Relaxed structures from a DFT study of the reaction O-H* + GaMe3 → O-GaMe2* + CH4 (first ligand exchange) on hydroxylated β-Ga2O3(010), with 5.8 terminal OH and 5.8 bridging OH per nm²

They can include metastable forms and reference structures, such as a clean host or a free molecule. Learned potentials proposed many of the starting structures, and made any amorphous part.

A slab (C2Ga49H37O88), relaxed in r2SCAN+rVV10 with the first 64 atoms held:
176
Lattice="11.595 0 0 -2.9132 11.8541 0 0 0 27.5" pbc="T T F"
H 0.086 2.013 6
H 5.876 2.017 6.003
H 3.481 5.823 6.08
H 9.279 5.826 6.08
H 0.776 6.104 6.14
H 6.575 6.106 6.142
H 3.143 9.469 6.338
H 8.938 9.467 6.337
O 2.661 6.245 6.365
O 8.458 6.245 6.366
O -0.102 5.953 6.536
O 5.697 5.956 6.537
O 2.764 10.25 6.752
O 8.56 10.249 6.751
O -0.211 1.915 6.909
O 5.583 1.913 6.912
H -0.789 7.461 7.334
H 5.008 7.463 7.335
H 4.661 0.448 7.402
H 10.461 0.448 7.402
H -1.98 11.414 7.382
H 3.818 11.414 7.382
H 4.384 3.201 7.571
H 10.173 3.206 7.567
Ga 0.117 4.928 8.009
Ga 5.914 4.929 8.009
Ga 2.827 6.977 7.999
Ga 8.624 6.977 8
O 1.466 0.061 8.066
O 7.263 0.061 8.067
O -1.32 7.886 8.054
O 4.477 7.888 8.054
O 1.3 11.826 8.139
O 7.098 11.827 8.137
O 1.547 3.789 8.156
O 7.344 3.789 8.156
O 4.306 3.982 8.152
O 10.102 3.982 8.155
O 1.374 8.075 8.207
O 7.172 8.075 8.207
Ga 1.709 9.922 8.244
Ga 7.506 9.922 8.243
Ga 1.116 1.959 8.26
Ga 6.912 1.959 8.261
Ga 2.921 4.041 9.534
Ga 8.717 4.042 9.535
Ga 4.236 1.048 9.645
Ga 10.034 1.049 9.644
O 2.686 2.036 9.598
O 8.483 2.036 9.598
O 0.06 5.902 9.586
O 5.857 5.903 9.587
O 2.857 5.961 9.554
O 8.654 5.961 9.555
Ga -0.029 7.827 9.558
Ga 5.768 7.827 9.558
O 0.17 9.835 9.603
O 5.967 9.835 9.604
Ga -1.381 10.825 9.586
Ga 4.416 10.825 9.586
O 2.834 9.941 9.747
O 8.632 9.941 9.747
O 0.026 1.931 9.768
O 5.823 1.93 9.769
O 9.948 3.982 11.048
O -1.292 7.883 11.041
O 4.507 7.875 11.042
O 1.543 3.848 11.137
O 7.339 3.853 11.131
O 4.151 3.982 11.051
Ga -0.033 4.84 11.07
Ga 5.762 4.847 11.082
Ga 2.898 7.001 11.072
Ga 8.697 7.005 11.072
O 1.329 8.013 11.14
O 7.128 8.011 11.141
O 4.276 0.045 11.185
O 10.073 0.048 11.188
Ga 1.329 1.874 11.222
Ga 7.127 1.873 11.213
Ga 1.546 9.989 11.212
Ga 7.346 9.99 11.212
O -1.403 11.817 11.153
O 4.394 11.817 11.151
Ga 2.995 4.042 12.576
Ga 8.779 4.053 12.56
O 0.049 5.902 12.573
O 5.844 5.893 12.598
O 2.814 5.959 12.59
O 8.616 5.97 12.594
Ga -0.129 7.82 12.57
Ga 5.672 7.808 12.571
O 0.088 9.803 12.65
O 5.891 9.796 12.643
Ga 4.352 1.061 12.726
Ga 10.155 1.066 12.731
O 0.179 1.917 12.75
O 5.962 1.934 12.737
O 2.777 2.057 12.655
O 8.575 2.062 12.65
O 2.706 9.936 12.742
O 8.502 9.941 12.748
Ga -1.481 10.813 12.702
Ga 4.319 10.803 12.695
O 4.29 3.989 14.021
O 10.088 4 14
O -1.419 7.854 14.027
O 4.379 7.867 14.012
Ga 0.086 4.878 14.085
Ga 5.869 4.885 14.135
Ga 2.798 6.971 14.125
Ga 8.59 6.966 14.14
O 4.273 0.033 14.245
Ga 7.216 1.902 14.219
O 1.639 3.896 14.178
O 7.441 3.919 14.158
O 7.03 7.945 14.174
O 1.239 7.957 14.16
Ga 1.449 9.96 14.237
Ga 7.22 9.957 14.225
O 4.382 11.827 14.228
O 10.073 0.033 14.255
Ga 1.437 1.899 14.262
O -1.434 11.826 14.26
Ga 8.997 4 15.51
Ga -0.294 7.836 15.533
Ga 5.469 7.85 15.544
O 2.829 2.15 15.628
O 8.58 2.162 15.62
Ga 3.21 4.003 15.557
O 0.095 5.943 15.6
O 2.829 5.905 15.638
O 0.037 9.689 15.6
O 5.829 9.707 15.599
O 0.049 1.956 15.659
O 5.897 1.993 15.701
O 5.867 5.948 15.657
O 8.643 5.893 15.676
O 8.526 9.88 15.731
Ga 4.266 1.02 15.823
Ga 10.018 1.041 15.807
O 2.724 9.915 15.761
Ga -1.417 10.766 15.763
Ga 4.378 10.812 15.78
H -0.015 2.74 16.237
H -0.351 5.457 16.332
H 6.462 1.688 16.436
H 5.371 5.467 16.375
H 3.327 6.395 16.353
H 9.168 6.396 16.365
H 2.185 10.412 16.446
H 7.991 10.274 16.457
O 10.319 4.029 16.861
O 4.27 4.301 17.037
O -1.344 7.503 17.026
O 4.374 7.575 17.006
O 1.54 11.809 17.244
O 10.235 0.017 17.287
H 3.904 8.355 17.313
O 4.423 11.799 17.301
O -1.377 11.518 17.43
H 4.585 3.522 17.501
H -1.654 8.269 17.516
H 0.688 0.055 17.692
H 6.466 11.739 17.722
H 3.524 11.789 17.676
H 10.025 4.057 17.776
H 2.664 2.335 18.65
H 0.514 9.162 18.626
Ga 0.266 11.694 18.622
C 2.856 1.594 19.43
C 0.451 9.916 19.415
H 3.714 1.932 20.016
H 1.359 9.844 20.017
H 1.992 1.58 20.098
H -0.393 9.664 20.06

A slab (C2Ga49H37O88), relaxed in r2SCAN+rVV10 with the first 64 atoms held:
176
Lattice="11.595 0 0 -2.9132 11.8541 0 0 0 27.5" pbc="T T F"
H 0.086 2.013 6
H 5.876 2.017 6.003
H 3.481 5.823 6.08
H 9.279 5.826 6.08
H 0.776 6.104 6.14
H 6.575 6.106 6.142
H 3.143 9.469 6.338
H 8.938 9.467 6.337
O 2.661 6.245 6.365
O 8.458 6.245 6.366
O -0.102 5.953 6.536
O 5.697 5.956 6.537
O 2.764 10.25 6.752
O 8.56 10.249 6.751
O -0.211 1.915 6.909
O 5.583 1.913 6.912
H -0.789 7.461 7.334
H 5.008 7.463 7.335
H 4.661 0.448 7.402
H 10.461 0.448 7.402
H -1.98 11.414 7.382
H 3.818 11.414 7.382
H 4.384 3.201 7.571
H 10.173 3.206 7.567
Ga 0.117 4.928 8.009
Ga 5.914 4.929 8.009
Ga 2.827 6.977 7.999
Ga 8.624 6.977 8
O 1.466 0.061 8.066
O 7.263 0.061 8.067
O -1.32 7.886 8.054
O 4.477 7.888 8.054
O 1.3 11.826 8.139
O 7.098 11.827 8.137
O 1.547 3.789 8.156
O 7.344 3.789 8.156
O 4.306 3.982 8.152
O 10.102 3.982 8.155
O 1.374 8.075 8.207
O 7.172 8.075 8.207
Ga 1.709 9.922 8.244
Ga 7.506 9.922 8.243
Ga 1.116 1.959 8.26
Ga 6.912 1.959 8.261
Ga 2.921 4.041 9.534
Ga 8.717 4.042 9.535
Ga 4.236 1.048 9.645
Ga 10.034 1.049 9.644
O 2.686 2.036 9.598
O 8.483 2.036 9.598
O 0.06 5.902 9.586
O 5.857 5.903 9.587
O 2.857 5.961 9.554
O 8.654 5.961 9.555
Ga -0.029 7.827 9.558
Ga 5.768 7.827 9.558
O 0.17 9.835 9.603
O 5.967 9.835 9.604
Ga -1.381 10.825 9.586
Ga 4.416 10.825 9.586
O 2.834 9.941 9.747
O 8.632 9.941 9.747
O 0.026 1.931 9.768
O 5.823 1.93 9.769
O 4.149 3.978 11.048
O 9.947 3.976 11.047
O -1.293 7.883 11.039
O 4.505 7.877 11.04
O 1.541 3.846 11.136
O 7.339 3.846 11.131
Ga -0.037 4.836 11.067
Ga 5.762 4.837 11.068
Ga 2.898 7 11.075
Ga 8.695 7.003 11.073
O 1.33 8.014 11.139
O 7.129 8.015 11.138
O 4.272 0.047 11.188
O 10.075 0.049 11.187
Ga 1.329 1.869 11.221
Ga 7.128 1.866 11.22
Ga 1.551 9.991 11.208
Ga 7.345 9.993 11.214
O -1.401 11.815 11.157
O 4.395 11.812 11.16
Ga 2.984 4.042 12.563
Ga 8.78 4.043 12.561
O 0.044 5.902 12.566
O 5.849 5.9 12.567
O 2.809 5.959 12.595
O 8.617 5.961 12.592
Ga -0.128 7.817 12.564
Ga 5.673 7.818 12.565
O 5.888 9.799 12.644
Ga 4.354 1.065 12.727
Ga 10.15 1.064 12.732
O 0.174 1.92 12.747
O 5.969 1.923 12.743
O 2.777 2.06 12.664
O 8.573 2.059 12.657
O 0.089 9.803 12.651
O 2.706 9.942 12.739
O 8.503 9.945 12.749
Ga -1.481 10.816 12.713
Ga 4.322 10.814 12.723
O 4.286 4.013 14.005
O 10.093 4.003 13.999
O 4.388 7.834 14.016
O -1.417 7.853 14.021
Ga 0.08 4.896 14.086
Ga 5.879 4.893 14.087
Ga 2.799 6.962 14.14
Ga 8.596 6.957 14.137
O 10.06 0.033 14.249
O 1.633 3.91 14.178
O 7.437 3.913 14.162
O 1.235 7.936 14.152
O 7.047 7.947 14.16
Ga 1.441 9.953 14.215
Ga 7.237 9.96 14.237
O 4.269 0.031 14.258
Ga 1.4 1.897 14.266
Ga 7.215 1.893 14.256
O -1.428 11.827 14.268
O 4.351 11.825 14.274
Ga 3.205 4.005 15.521
Ga 9.01 3.994 15.513
Ga -0.3 7.847 15.529
Ga 5.497 7.858 15.533
O 5.82 1.998 15.631
O 2.776 2.17 15.641
O 8.581 2.17 15.626
O 0.107 5.952 15.611
O 5.907 5.957 15.604
O 0.06 9.694 15.6
O 5.834 9.697 15.568
O 0.021 1.943 15.668
O 2.856 5.898 15.685
O 8.659 5.885 15.675
O 2.77 9.819 15.674
Ga 9.992 1.012 15.825
Ga 4.228 1.061 15.784
O 8.534 9.913 15.76
Ga -1.402 10.791 15.804
Ga 4.391 10.816 15.844
H -0.066 2.743 16.223
H 5.748 2.781 16.211
H -0.346 5.465 16.339
H 5.464 5.478 16.342
H 3.384 6.4 16.373
H 9.187 6.393 16.36
H 2.229 10.021 16.454
H 7.993 10.346 16.47
O 4.539 4.044 16.86
O 10.339 4.039 16.862
O -1.358 7.521 17.018
O 4.465 7.515 17.036
O 4.382 0.095 17.327
O 7.247 11.816 17.279
H -1.75 8.297 17.429
O -1.167 11.525 17.436
O 4.463 11.573 17.433
H 4.167 8.283 17.532
H 6.34 11.65 17.616
H 0.982 0.177 17.733
H 0.561 11.757 17.661
H 4.28 3.941 17.78
H 10.04 3.987 17.773
Ga 5.987 0.002 18.626
H 6.435 2.508 18.582
H 2.323 9.403 18.8
C 6.079 1.82 19.354
C 2.605 10.172 19.527
H 5.101 2.159 19.704
H 3.456 9.791 20.096
H 6.769 1.881 20.197
H 1.766 10.285 20.216

A slab (C2Ga49H37O88), relaxed in r2SCAN+rVV10 with the first 64 atoms held:
176
Lattice="11.595 0 0 -2.9132 11.8541 0 0 0 27.5" pbc="T T F"
H 0.086 2.013 6
H 5.876 2.017 6.003
H 3.481 5.823 6.08
H 9.279 5.826 6.08
H 0.776 6.104 6.14
H 6.575 6.106 6.142
H 3.143 9.469 6.338
H 8.938 9.467 6.337
O 2.661 6.245 6.366
O 8.458 6.245 6.366
O -0.102 5.953 6.536
O 5.697 5.956 6.538
O 2.764 10.25 6.752
O 8.56 10.249 6.75
O -0.211 1.915 6.909
O 5.583 1.913 6.912
H -0.789 7.461 7.334
H 5.008 7.463 7.335
H 4.661 0.448 7.402
H 10.461 0.448 7.402
H -1.98 11.414 7.382
H 3.818 11.414 7.382
H 4.384 3.201 7.571
H 10.173 3.206 7.567
Ga 0.117 4.928 8.009
Ga 5.914 4.929 8.009
Ga 2.827 6.977 7.999
Ga 8.624 6.977 8
O 1.466 0.061 8.066
O 7.262 0.062 8.067
O -1.32 7.886 8.054
O 4.476 7.888 8.054
O 1.3 11.826 8.138
O 7.098 11.827 8.137
O 1.547 3.789 8.156
O 7.344 3.789 8.156
O 4.306 3.982 8.152
O 10.102 3.982 8.155
O 1.374 8.075 8.206
O 7.172 8.075 8.206
Ga 1.709 9.922 8.244
Ga 7.506 9.922 8.244
Ga 1.116 1.959 8.26
Ga 6.912 1.959 8.261
Ga 2.921 4.041 9.534
Ga 8.717 4.042 9.535
Ga 4.236 1.048 9.644
Ga 10.034 1.049 9.644
O 2.686 2.036 9.598
O 8.483 2.036 9.598
O 0.06 5.902 9.586
O 5.857 5.903 9.587
O 2.857 5.961 9.554
O 8.654 5.961 9.554
Ga -0.03 7.827 9.558
Ga 5.768 7.827 9.558
O 0.17 9.834 9.603
O 5.967 9.835 9.604
Ga -1.381 10.825 9.586
Ga 4.416 10.825 9.586
O 2.834 9.941 9.747
O 8.632 9.941 9.747
O 0.026 1.931 9.768
O 5.823 1.93 9.769
O 4.152 3.974 11.045
O 9.947 3.985 11.048
O -1.299 7.877 11.043
O 4.504 7.879 11.039
O 1.541 3.847 11.133
O 7.341 3.85 11.129
Ga -0.034 4.84 11.07
Ga 5.762 4.836 11.068
Ga 2.896 7.005 11.07
Ga 8.691 6.992 11.09
O 1.329 8.016 11.139
O 7.127 8.01 11.14
O 4.275 0.046 11.188
O 10.072 0.046 11.185
Ga 1.33 1.87 11.217
Ga 7.129 1.87 11.221
Ga 1.552 9.99 11.213
Ga 7.347 9.989 11.209
O -1.397 11.815 11.154
O 4.397 11.813 11.158
Ga 2.988 4.039 12.559
Ga 8.78 4.048 12.562
O 0.053 5.911 12.568
O 5.846 5.897 12.57
O 2.812 5.953 12.582
O 8.614 5.963 12.619
Ga -0.14 7.821 12.566
Ga 5.676 7.811 12.563
O 5.89 9.792 12.646
Ga 4.358 1.067 12.729
Ga 10.151 1.063 12.727
O 0.173 1.918 12.737
O 5.971 1.929 12.742
O 2.779 2.062 12.658
O 8.577 2.064 12.656
O 0.089 9.793 12.652
O 2.712 9.942 12.747
O 8.507 9.937 12.738
Ga -1.479 10.811 12.705
Ga 4.326 10.816 12.716
O 4.292 4.012 14.004
O 10.095 4.022 13.99
O -1.425 7.828 14.049
O 4.385 7.83 14.009
Ga 0.087 4.906 14.089
Ga 5.883 4.896 14.094
Ga 2.803 6.942 14.128
O 4.272 0.034 14.249
O 10.047 0.024 14.239
O 1.63 3.908 14.171
O 7.433 3.909 14.161
Ga 8.594 6.906 14.213
O 1.254 7.943 14.16
O 7.048 7.927 14.183
Ga 7.238 9.948 14.219
Ga 1.455 9.961 14.23
Ga 1.407 1.894 14.254
Ga 7.217 1.91 14.259
O -1.417 11.827 14.252
O 4.357 11.841 14.261
Ga 3.204 3.992 15.514
Ga 9.034 4.017 15.518
Ga -0.267 7.844 15.507
Ga 5.488 7.845 15.531
O 0.046 1.916 15.641
O 2.786 2.162 15.632
O 8.598 2.184 15.637
O 5.901 5.946 15.634
O 0.096 5.972 15.62
O 0.051 9.69 15.579
O 5.815 9.695 15.555
O 5.829 1.971 15.651
O 2.837 5.875 15.666
O 8.541 9.908 15.701
Ga 4.219 1.031 15.811
Ga 10.011 1.015 15.807
O 8.693 5.878 15.768
O 2.735 9.908 15.753
Ga -1.401 10.796 15.785
Ga 4.389 10.814 15.805
H -0.074 2.739 16.168
H 5.766 2.751 16.232
H -0.35 5.425 16.318
H 5.418 5.45 16.342
H 3.368 6.412 16.341
H 8.023 10.324 16.433
H 2.198 10.349 16.458
O 10.488 3.974 16.763
O 4.526 4.047 16.873
O 4.332 7.525 16.962
O -1.204 7.728 17.173
H 3.877 8.309 17.283
H 7.02 8.714 17.274
O 1.506 11.845 17.275
O 7.324 11.825 17.266
O 4.568 11.547 17.436
Ga 8.723 6.681 17.522
O -1.246 11.409 17.473
H -1.247 8.588 17.611
H 6.666 0.119 17.727
H 10.243 3.943 17.692
H 0.625 11.679 17.659
H 6.453 11.667 17.672
H 4.219 4.022 17.783
H -2.055 11.851 17.76
C 7.384 8.016 18.024
H 6.526 7.525 18.485
H 8.59 4.395 18.784
H 7.858 8.633 18.797
C 9.06 5.368 18.956
H 10.121 5.223 19.169
H 8.606 5.768 19.866

A slab (C2Ga49H37O88), relaxed in r2SCAN+rVV10 with the first 64 atoms held:
176
Lattice="11.595 0 0 -2.9132 11.8541 0 0 0 27.5" pbc="T T F"
H 0.086 2.013 6
H 5.876 2.017 6.003
H 3.481 5.823 6.08
H 9.279 5.826 6.08
H 0.776 6.104 6.14
H 6.575 6.106 6.142
H 3.143 9.469 6.338
H 8.938 9.467 6.337
O 2.661 6.245 6.366
O 8.458 6.245 6.366
O -0.102 5.953 6.536
O 5.697 5.956 6.538
O 2.764 10.25 6.752
O 8.56 10.249 6.75
O -0.211 1.915 6.909
O 5.583 1.913 6.912
H -0.789 7.461 7.334
H 5.008 7.463 7.335
H 4.661 0.448 7.402
H 10.461 0.448 7.402
H -1.98 11.414 7.382
H 3.818 11.414 7.382
H 4.384 3.201 7.571
H 10.173 3.206 7.567
Ga 0.117 4.928 8.009
Ga 5.914 4.929 8.009
Ga 2.827 6.977 7.999
Ga 8.624 6.977 8
O 1.466 0.061 8.066
O 7.262 0.062 8.067
O -1.32 7.886 8.054
O 4.476 7.888 8.054
O 1.3 11.826 8.138
O 7.098 11.827 8.137
O 1.547 3.789 8.156
O 7.344 3.789 8.156
O 4.306 3.982 8.152
O 10.102 3.982 8.155
O 1.374 8.075 8.206
O 7.172 8.075 8.206
Ga 1.709 9.922 8.244
Ga 7.506 9.922 8.244
Ga 1.116 1.959 8.26
Ga 6.912 1.959 8.261
Ga 2.921 4.041 9.534
Ga 8.717 4.042 9.535
Ga 4.236 1.048 9.644
Ga 10.034 1.049 9.644
O 2.686 2.036 9.598
O 8.483 2.036 9.598
O 0.06 5.902 9.586
O 5.857 5.903 9.587
O 2.857 5.961 9.554
O 8.654 5.961 9.554
Ga -0.03 7.827 9.558
Ga 5.768 7.827 9.558
O 0.17 9.834 9.603
O 5.967 9.835 9.604
Ga -1.381 10.825 9.586
Ga 4.416 10.825 9.586
O 2.834 9.941 9.747
O 8.632 9.941 9.747
O 0.026 1.931 9.768
O 5.823 1.93 9.769
O 4.152 3.974 11.045
O 9.947 3.985 11.048
O -1.299 7.877 11.043
O 4.505 7.879 11.039
O 1.541 3.847 11.133
O 7.341 3.85 11.129
Ga -0.034 4.84 11.07
Ga 5.762 4.836 11.067
Ga 2.896 7.005 11.07
Ga 8.691 6.992 11.09
O 1.329 8.016 11.139
O 7.126 8.009 11.14
O 4.275 0.046 11.188
O 10.072 0.046 11.185
Ga 1.33 1.87 11.217
Ga 7.129 1.87 11.221
Ga 1.552 9.99 11.212
Ga 7.347 9.989 11.208
O -1.397 11.815 11.154
O 4.397 11.813 11.158
Ga 2.987 4.039 12.559
Ga 8.779 4.049 12.562
O 0.053 5.911 12.568
O 5.846 5.897 12.57
O 2.812 5.953 12.582
O 8.614 5.964 12.62
Ga -0.141 7.821 12.565
Ga 5.676 7.81 12.563
O 5.89 9.792 12.646
Ga 4.358 1.067 12.728
Ga 10.15 1.064 12.727
O 0.173 1.919 12.736
O 5.971 1.928 12.741
O 2.779 2.062 12.658
O 8.576 2.064 12.656
O 0.088 9.793 12.652
O 2.712 9.942 12.747
O 8.507 9.936 12.737
Ga -1.479 10.811 12.704
Ga 4.326 10.816 12.716
O 4.292 4.012 14.004
O 10.095 4.022 13.99
O -1.425 7.829 14.049
O 4.385 7.83 14.009
Ga 0.086 4.906 14.089
Ga 5.883 4.896 14.094
Ga 2.803 6.942 14.128
O 4.273 0.034 14.249
O 10.047 0.024 14.239
O 1.63 3.907 14.17
O 7.434 3.91 14.161
Ga 8.594 6.906 14.215
O 1.254 7.943 14.161
O 7.048 7.926 14.183
Ga 7.238 9.947 14.218
Ga 1.454 9.962 14.229
Ga 1.407 1.894 14.253
Ga 7.218 1.91 14.258
O -1.416 11.827 14.252
O 4.357 11.841 14.261
Ga 3.204 3.992 15.514
Ga 9.034 4.016 15.518
Ga -0.266 7.845 15.507
Ga 5.488 7.846 15.531
O 0.047 1.915 15.64
O 2.786 2.162 15.632
O 8.597 2.184 15.636
O 5.9 5.946 15.634
O 0.095 5.972 15.62
O 0.051 9.691 15.578
O 5.816 9.696 15.555
O 5.829 1.971 15.65
O 2.836 5.874 15.665
O 8.541 9.908 15.701
Ga 4.219 1.031 15.811
Ga 10.011 1.015 15.806
O 8.695 5.877 15.77
O 2.735 9.907 15.753
Ga -1.401 10.797 15.784
Ga 4.39 10.815 15.805
H -0.075 2.738 16.168
H 5.766 2.751 16.231
H -0.349 5.424 16.317
H 5.417 5.451 16.341
H 3.367 6.412 16.34
H 8.023 10.325 16.432
H 2.199 10.349 16.458
O 10.489 3.971 16.762
O 4.526 4.048 16.873
O 4.33 7.527 16.96
O -1.202 7.732 17.173
H 3.87 8.311 17.276
H 7.031 8.708 17.273
O 1.506 11.846 17.275
O 7.323 11.825 17.266
O 4.567 11.548 17.436
Ga 8.732 6.679 17.525
O -1.246 11.408 17.473
H -1.246 8.593 17.608
H 6.663 0.116 17.729
H 10.245 3.94 17.691
H 0.625 11.679 17.659
H 6.452 11.668 17.671
H 4.22 4.026 17.783
H -2.055 11.85 17.76
C 7.382 8.003 18.023
H 6.515 7.506 18.463
H 8.609 4.404 18.81
H 7.839 8.613 18.812
C 9.088 5.376 18.964
H 10.152 5.226 19.16
H 8.653 5.787 19.878
